Relaxed structures from a DFT study of a neutral Zn atom on In's site in clean InP(110)

They can include metastable forms and reference structures, such as a clean host or a free molecule. Learned potentials proposed many of the starting structures, and made any amorphous part.

A slab (H12In53P54Zn, net moment 1 μB), relaxed in r2SCAN+rVV10 with the first 24 atoms held:
120
Lattice="12.4857 0 0 0 11.7716 0 0 0 30" pbc="T T F"
H 0 1.01 6
H 4.162 1.01 6
H 8.324 1.01 6
H 0 6.896 6
H 4.162 6.896 6
H 8.324 6.896 6
H 2.081 3.589 6.261
H 6.243 3.589 6.261
H 10.405 3.589 6.261
H 2.081 9.475 6.261
H 6.243 9.475 6.261
H 10.405 9.475 6.261
In 0 0 7.429
In 4.162 0 7.429
In 8.324 0 7.429
P 2.081 4.414 7.429
P 6.243 4.414 7.429
P 10.405 4.414 7.429
In 0 5.886 7.429
In 4.162 5.886 7.429
In 8.324 5.886 7.429
P 2.081 10.3 7.429
P 6.243 10.3 7.429
P 10.405 10.3 7.429
P 0 1.382 9.541
P 4.161 1.381 9.542
P 8.324 1.381 9.542
In 2.081 2.854 9.465
In 6.243 2.853 9.463
In 10.405 2.854 9.465
P 0 7.267 9.542
P 4.162 7.268 9.542
P 8.324 7.269 9.54
In 2.08 8.74 9.465
In 6.243 8.741 9.466
In 10.405 8.74 9.465
P 2.081 4.317 11.564
P 6.242 4.318 11.558
P 10.404 4.316 11.565
In 0 5.787 11.607
In 4.162 5.789 11.607
In 8.324 5.787 11.603
P 2.08 10.201 11.565
P 6.243 10.202 11.566
P 10.406 10.203 11.563
In 0 11.674 11.606
In 4.161 11.672 11.607
In 8.324 11.673 11.607
In 6.242 2.85 13.646
P 0.001 1.382 13.674
P 4.161 1.38 13.674
P 8.324 1.38 13.676
In 2.082 2.853 13.656
In 10.405 2.852 13.658
P 0 7.263 13.677
P 4.162 7.266 13.676
P 8.325 7.267 13.67
In 2.08 8.735 13.656
In 6.242 8.737 13.658
In 10.406 8.736 13.653
P 2.082 4.318 15.748
P 6.242 4.321 15.731
In 8.325 5.789 15.74
P 2.079 10.202 15.746
P 6.242 10.203 15.749
P 10.407 10.205 15.742
In 0.001 11.676 15.745
In 4.16 11.672 15.745
In 8.324 11.672 15.747
P 10.405 4.314 15.752
In 0 5.789 15.753
In 4.16 5.793 15.752
P 0.005 1.383 17.817
P 4.16 1.377 17.819
P 8.322 1.377 17.822
In 6.24 2.848 17.812
In 2.084 2.86 17.846
In 10.405 2.85 17.848
P 0 7.272 17.823
P 4.16 7.272 17.824
P 8.325 7.282 17.804
In 2.081 8.746 17.846
In 6.237 8.747 17.85
In 10.409 8.751 17.841
P 2.083 4.302 19.942
P 6.237 4.329 19.881
P 10.408 4.306 19.943
In 0.009 5.789 19.886
In 4.147 5.809 19.903
In 8.331 5.789 19.85
P 10.407 10.209 19.933
In 0.012 11.683 19.884
In 4.159 11.669 19.885
In 8.31 11.674 19.89
P 2.083 10.179 19.955
P 6.236 10.176 19.963
P 8.336 7.304 21.927
P 0.018 1.404 21.973
P 4.153 1.395 21.976
P 8.309 1.407 21.985
In 6.221 2.875 21.994
P 4.162 7.197 22.04
P 0.001 7.263 21.985
In 2.094 2.907 22.123
In 10.411 2.855 22.081
In 2.106 8.712 22.097
In 6.204 8.712 22.11
In 10.429 8.765 22.07
In 8.452 5.444 23.604
Zn 3.891 5.466 23.562
In 0.01 11.277 23.627
In 4.161 11.266 23.634
In 8.316 11.262 23.626
In 0.045 5.373 23.665
P 6.096 4.586 23.897
P 10.426 4.131 24.324
P 2.145 4.199 24.314
P 2.082 10.035 24.3
P 6.241 10.034 24.31
P 10.408 10.044 24.289

A slab (H12In53P54Zn, net moment 1 μB), relaxed in r2SCAN+rVV10 with the first 24 atoms held:
120
Lattice="12.4857 0 0 0 11.7716 0 0 0 30" pbc="T T F"
H 0 1.01 6
H 4.162 1.01 6
H 8.324 1.01 6
H 0 6.896 6
H 4.162 6.896 6
H 8.324 6.896 6
H 2.081 3.589 6.261
H 6.243 3.589 6.261
H 10.405 3.589 6.261
H 2.081 9.475 6.261
H 6.243 9.475 6.261
H 10.405 9.475 6.261
In 0 0 7.429
In 4.162 0 7.429
In 8.324 0 7.429
P 2.081 4.414 7.429
P 6.243 4.414 7.429
P 10.405 4.414 7.429
In 0 5.886 7.429
In 4.162 5.886 7.429
In 8.324 5.886 7.429
P 2.081 10.3 7.429
P 6.243 10.3 7.429
P 10.405 10.3 7.429
P 0 1.382 9.541
P 4.162 1.382 9.541
P 8.324 1.382 9.541
In 2.081 2.855 9.467
In 6.243 2.854 9.465
In 10.404 2.854 9.465
P 0 7.267 9.541
P 4.162 7.267 9.541
P 8.324 7.268 9.542
In 2.081 8.74 9.465
In 6.243 8.74 9.465
In 10.405 8.74 9.465
P 2.081 4.315 11.569
P 6.243 4.316 11.564
P 10.404 4.316 11.564
In 0 5.786 11.604
In 4.161 5.786 11.604
In 8.324 5.788 11.606
P 2.081 10.204 11.562
P 6.242 10.203 11.563
P 10.405 10.203 11.563
In 0 11.675 11.606
In 4.162 11.675 11.606
In 8.324 11.673 11.606
P -0.001 1.38 13.675
P 4.162 1.38 13.675
P 8.324 1.379 13.674
In 2.081 2.85 13.664
In 6.244 2.851 13.657
In 10.404 2.851 13.657
P 0.001 7.267 13.67
P 4.161 7.267 13.67
P 8.324 7.267 13.674
In 2.081 8.739 13.653
In 6.243 8.737 13.654
In 10.405 8.737 13.654
P 6.242 4.319 15.745
P 10.405 4.319 15.745
In 0.003 5.788 15.738
In 4.159 5.788 15.738
In 8.324 5.79 15.746
P 2.081 10.204 15.743
P 6.241 10.202 15.745
P 10.407 10.202 15.745
In 0 11.677 15.749
In 4.161 11.677 15.749
In 8.324 11.672 15.746
P 2.081 4.314 15.758
P 0.003 1.384 17.818
P 4.159 1.384 17.818
P 8.324 1.392 17.81
In 6.238 2.858 17.841
In 10.41 2.858 17.841
P 0.004 7.267 17.81
P 4.158 7.267 17.81
P 8.324 7.275 17.816
In 2.081 8.745 17.84
In 6.238 8.743 17.843
In 10.409 8.743 17.843
In 2.081 2.864 17.87
In 0.029 5.753 19.845
In 4.132 5.753 19.845
P 6.242 4.308 19.941
P 10.406 4.308 19.941
In 8.324 5.788 19.871
P 2.081 10.195 19.933
P 6.24 10.21 19.927
P 10.408 10.21 19.927
In 0.007 11.702 19.903
In 4.155 11.702 19.902
In 8.324 11.687 19.87
P 2.081 4.253 20.011
Zn 2.081 2.774 21.916
P 4.173 7.305 21.907
P 12.475 7.305 21.907
P 8.324 1.4 21.968
P 0.109 1.458 21.955
P 4.053 1.458 21.955
P 8.324 7.278 21.97
In 6.198 2.819 22.054
In 10.449 2.819 22.054
In 2.081 8.768 22.086
In 6.255 8.78 22.069
In 10.392 8.78 22.069
In 4.324 5.45 23.57
In 8.324 5.381 23.618
In 12.323 5.449 23.57
In 0.017 11.319 23.58
In 4.145 11.319 23.58
In 8.324 11.276 23.628
P 2.081 4.316 23.731
P 6.269 4.114 24.308
P 10.379 4.114 24.308
P 2.081 10.058 24.288
P 6.22 10.07 24.28
P 10.427 10.07 24.28

A slab (H12In53P54Zn, net moment 0.8 μB), relaxed in r2SCAN+rVV10 with the first 24 atoms held:
120
Lattice="12.4857 0 0 0 11.7716 0 0 0 30" pbc="T T F"
H 0 1.01 6
H 4.162 1.01 6
H 8.324 1.01 6
H 0 6.896 6
H 4.162 6.896 6
H 8.324 6.896 6
H 2.081 3.589 6.261
H 6.243 3.589 6.261
H 10.405 3.589 6.261
H 2.081 9.475 6.261
H 6.243 9.475 6.261
H 10.405 9.475 6.261
In 0 0 7.429
In 4.162 0 7.429
In 8.324 0 7.429
P 2.081 4.414 7.429
P 6.243 4.414 7.429
P 10.405 4.414 7.429
In 0 5.886 7.429
In 4.162 5.886 7.429
In 8.324 5.886 7.429
P 2.081 10.3 7.429
P 6.243 10.3 7.429
P 10.405 10.3 7.429
P 0.001 1.384 9.54
P 4.162 1.384 9.539
P 8.323 1.384 9.54
In 2.081 2.857 9.467
In 6.243 2.857 9.467
In 10.405 2.856 9.467
P 0 7.268 9.54
P 4.162 7.266 9.544
P 8.324 7.268 9.54
In 2.082 8.74 9.466
In 6.242 8.74 9.466
In 10.405 8.741 9.466
P 2.081 4.321 11.563
P 6.243 4.321 11.563
P 10.405 4.317 11.565
In -0.001 5.792 11.609
In 4.162 5.793 11.618
In 8.325 5.792 11.609
P 2.082 10.205 11.562
P 6.242 10.205 11.562
P 10.405 10.208 11.561
In 0.001 11.677 11.607
In 4.162 11.678 11.605
In 8.323 11.677 11.607
P 0.004 1.383 13.673
P 4.162 1.385 13.669
P 8.32 1.383 13.673
In 2.083 2.861 13.662
In 6.241 2.861 13.662
In 10.405 2.852 13.661
P 0 7.277 13.67
P 4.162 7.27 13.686
P 8.324 7.277 13.67
In 2.085 8.746 13.661
In 6.239 8.746 13.661
In 10.405 8.75 13.659
P 2.087 4.333 15.739
P 6.237 4.333 15.738
P 10.405 4.332 15.737
In 0.006 5.801 15.746
In 8.318 5.801 15.746
P 10.405 10.224 15.744
In 4.162 11.686 15.748
In 4.162 5.826 15.796
P 2.088 10.201 15.754
P 6.236 10.201 15.755
In 0.013 11.685 15.755
In 8.312 11.685 15.755
P 0.015 1.424 17.803
P 4.162 1.415 17.797
P 8.309 1.423 17.803
In 10.405 2.878 17.842
P 0.005 7.291 17.805
P 8.319 7.291 17.805
In 10.405 8.754 17.837
In 2.096 2.919 17.875
In 6.228 2.919 17.875
P 4.162 7.196 17.922
In 2.128 8.716 17.85
In 6.197 8.716 17.851
P 10.405 4.347 19.919
P 2.199 4.428 19.906
P 6.125 4.428 19.906
In 0.045 5.791 19.861
Zn 4.163 5.814 19.863
In 8.279 5.791 19.861
P 2.082 10.215 19.914
P 6.242 10.215 19.914
P 10.405 10.225 19.915
In 0.007 11.705 19.855
In 4.162 11.702 19.855
In 8.317 11.704 19.855
P 4.162 7.263 21.777
P 0.016 1.441 21.929
P 4.162 1.437 21.93
P 8.308 1.441 21.929
P 0.004 7.314 21.934
P 8.32 7.314 21.934
In 2.093 2.943 22.006
In 6.232 2.943 22.006
In 10.405 2.894 22.057
In 2.119 8.75 22.053
In 6.205 8.749 22.054
In 10.405 8.778 22.061
In 4.161 5.476 23.527
In 0.001 5.426 23.601
In 8.324 5.426 23.601
In 0.017 11.314 23.587
In 4.162 11.32 23.594
In 8.308 11.315 23.587
P 2.102 4.217 24.235
P 6.223 4.217 24.233
P 10.405 4.193 24.268
P 2.09 10.074 24.254
P 6.234 10.074 24.254
P 10.405 10.105 24.252

A slab (H12In53P54Zn, net moment 0.6 μB), relaxed in r2SCAN+rVV10 with the first 24 atoms held:
120
Lattice="12.4857 0 0 0 11.7716 0 0 0 30" pbc="T T F"
H 0 1.01 6
H 4.162 1.01 6
H 8.324 1.01 6
H 0 6.896 6
H 4.162 6.896 6
H 8.324 6.896 6
H 2.081 3.589 6.261
H 6.243 3.589 6.261
H 10.405 3.589 6.261
H 2.081 9.475 6.261
H 6.243 9.475 6.261
H 10.405 9.475 6.261
In 0 0 7.429
In 4.162 0 7.429
In 8.324 0 7.429
P 2.081 4.414 7.429
P 6.243 4.414 7.429
P 10.405 4.414 7.429
In 0 5.886 7.429
In 4.162 5.886 7.429
In 8.324 5.886 7.429
P 2.081 10.3 7.429
P 6.243 10.3 7.429
P 10.405 10.3 7.429
P 0 1.384 9.54
P 4.162 1.384 9.54
P 8.324 1.381 9.541
In 2.081 2.859 9.474
In 6.243 2.857 9.468
In 10.404 2.857 9.468
P 0.001 7.268 9.54
P 4.161 7.268 9.54
P 8.324 7.271 9.539
In 2.081 8.742 9.466
In 6.242 8.742 9.467
In 10.406 8.742 9.467
P 2.081 4.316 11.576
P 6.243 4.325 11.561
P 10.404 4.325 11.561
In 0.005 5.793 11.609
In 4.157 5.793 11.609
In 8.324 5.798 11.608
P 2.081 10.206 11.56
P 6.239 10.204 11.564
P 10.409 10.204 11.564
In 0.002 11.682 11.611
In 4.16 11.682 11.611
In 8.324 11.673 11.609
P 0.006 1.392 13.669
P 4.155 1.392 13.669
P 8.324 1.39 13.666
In 2.081 2.886 13.706
In 6.237 2.86 13.656
In 10.41 2.86 13.656
P 0.007 7.263 13.68
P 4.154 7.263 13.68
P 8.324 7.284 13.671
In 2.081 8.748 13.659
In 6.23 8.746 13.665
In 10.417 8.746 13.665
P 6.237 4.333 15.736
P 10.41 4.333 15.736
In 0.046 5.76 15.747
In 4.116 5.76 15.747
In 8.324 5.795 15.737
P 2.081 10.231 15.731
P 6.227 10.235 15.736
P 10.42 10.235 15.736
In 8.324 11.688 15.743
In 0.013 11.734 15.781
In 4.149 11.734 15.781
P 2.081 4.244 15.851
P 8.324 1.422 17.792
P 0.122 1.499 17.79
P 4.04 1.499 17.79
In 6.195 2.85 17.825
In 10.453 2.85 17.825
Zn 2.081 2.879 17.827
P 0.003 7.285 17.79
P 4.159 7.285 17.79
P 8.324 7.298 17.79
In 2.081 8.766 17.824
In 6.234 8.764 17.824
In 10.413 8.764 17.824
P 2.081 4.247 19.78
In 0.046 5.774 19.835
In 4.116 5.774 19.834
In 8.324 5.808 19.843
In 0.013 11.749 19.807
In 4.148 11.749 19.807
In 8.324 11.704 19.843
P 6.238 4.334 19.903
P 10.41 4.334 19.903
P 2.081 10.235 19.906
P 6.227 10.24 19.899
P 10.42 10.24 19.899
P 0.006 1.434 21.925
P 4.156 1.433 21.925
P 8.324 1.425 21.936
P 0.007 7.301 21.91
P 4.155 7.301 21.91
P 8.324 7.32 21.919
In 2.081 2.933 21.987
In 2.081 8.784 22.044
In 6.231 8.783 22.036
In 10.417 8.783 22.036
In 6.24 2.9 22.052
In 10.407 2.9 22.052
In 0.004 5.43 23.593
In 4.158 5.43 23.594
In 8.324 5.437 23.594
In 0.003 11.319 23.586
In 4.158 11.319 23.586
In 8.324 11.302 23.594
P 2.081 4.184 24.235
P 6.244 4.204 24.261
P 10.403 4.204 24.261
P 2.081 10.081 24.255
P 6.235 10.075 24.251
P 10.412 10.075 24.251

A slab (H12In53P54Zn, net moment 0.4 μB), relaxed in r2SCAN+rVV10 with the first 24 atoms held:
120
Lattice="12.4857 0 0 0 11.7716 0 0 0 30" pbc="T T F"
H 0 1.01 6
H 4.162 1.01 6
H 8.324 1.01 6
H 0 6.896 6
H 4.162 6.896 6
H 8.324 6.896 6
H 2.081 3.589 6.261
H 6.243 3.589 6.261
H 10.405 3.589 6.261
H 2.081 9.475 6.261
H 6.243 9.475 6.261
H 10.405 9.475 6.261
In 0 0 7.429
In 4.162 0 7.429
In 8.324 0 7.429
P 2.081 4.414 7.429
P 6.243 4.414 7.429
P 10.405 4.414 7.429
In 0 5.886 7.429
In 4.162 5.886 7.429
In 8.324 5.886 7.429
P 2.081 10.3 7.429
P 6.243 10.3 7.429
P 10.405 10.3 7.429
P 0.007 1.387 9.534
P 4.155 1.387 9.534
P 8.324 1.387 9.536
In 2.081 2.886 9.502
In 6.236 2.854 9.465
In 10.412 2.854 9.465
P 0.007 7.258 9.548
P 4.156 7.258 9.548
P 8.324 7.279 9.538
In 2.081 8.742 9.465
In 6.231 8.743 9.47
In 10.417 8.743 9.47
P 2.081 10.222 11.549
P 6.238 4.326 11.554
P 10.41 4.326 11.554
In 0.047 5.751 11.603
In 4.115 5.751 11.603
In 8.324 5.787 11.594
P 6.226 10.228 11.554
P 10.422 10.228 11.554
In 0.016 11.727 11.635
In 4.147 11.727 11.635
In 8.324 11.678 11.6
P 2.081 4.232 11.663
P 8.324 1.409 13.649
P 0.122 1.487 13.646
P 4.041 1.487 13.646
In 6.196 2.836 13.634
In 10.453 2.836 13.634
Zn 2.082 2.868 13.634
P 0.005 7.271 13.649
P 4.158 7.271 13.649
P 8.324 7.286 13.649
In 6.234 8.749 13.632
In 10.415 8.749 13.632
In 2.082 8.751 13.632
P 2.082 4.248 15.589
P 6.238 4.337 15.708
P 10.411 4.337 15.708
In 0.048 5.765 15.704
In 4.116 5.764 15.704
In 8.325 5.8 15.712
P 2.082 10.235 15.711
P 6.228 10.24 15.705
P 10.422 10.24 15.705
In 0.015 11.739 15.669
In 4.149 11.739 15.668
In 8.325 11.693 15.707
In 2.082 2.909 17.749
P 0.007 1.413 17.772
P 4.157 1.413 17.771
P 8.325 1.409 17.778
In 6.239 2.881 17.801
In 10.41 2.882 17.802
P 0.008 7.284 17.76
P 4.156 7.284 17.76
P 8.325 7.305 17.769
In 2.082 8.77 17.799
In 6.231 8.769 17.792
In 10.419 8.769 17.792
In 0.005 5.821 19.831
In 4.159 5.821 19.83
In 8.325 5.826 19.832
In 0.003 11.707 19.828
In 4.161 11.707 19.828
In 8.325 11.697 19.833
P 2.082 4.332 19.878
P 6.245 4.339 19.897
P 10.405 4.339 19.898
P 2.082 10.219 19.898
P 6.24 10.215 19.895
P 10.41 10.216 19.895
P 0.001 1.424 21.921
P 4.164 1.424 21.921
P 8.325 1.42 21.923
P 0.003 7.307 21.926
P 4.162 7.307 21.926
P 8.325 7.31 21.928
In 2.082 2.899 22.027
In 6.246 2.897 22.041
In 10.405 2.897 22.042
In 2.082 8.783 22.047
In 6.242 8.782 22.046
In 10.408 8.782 22.046
In 0.002 5.419 23.592
In 4.162 5.419 23.592
In 8.325 5.421 23.595
In 0.002 11.313 23.592
In 4.163 11.313 23.592
In 8.325 11.308 23.595
P 2.082 4.182 24.249
P 6.244 4.185 24.259
P 10.405 4.185 24.259
P 2.082 10.078 24.26
P 6.242 10.075 24.26
P 10.408 10.075 24.26
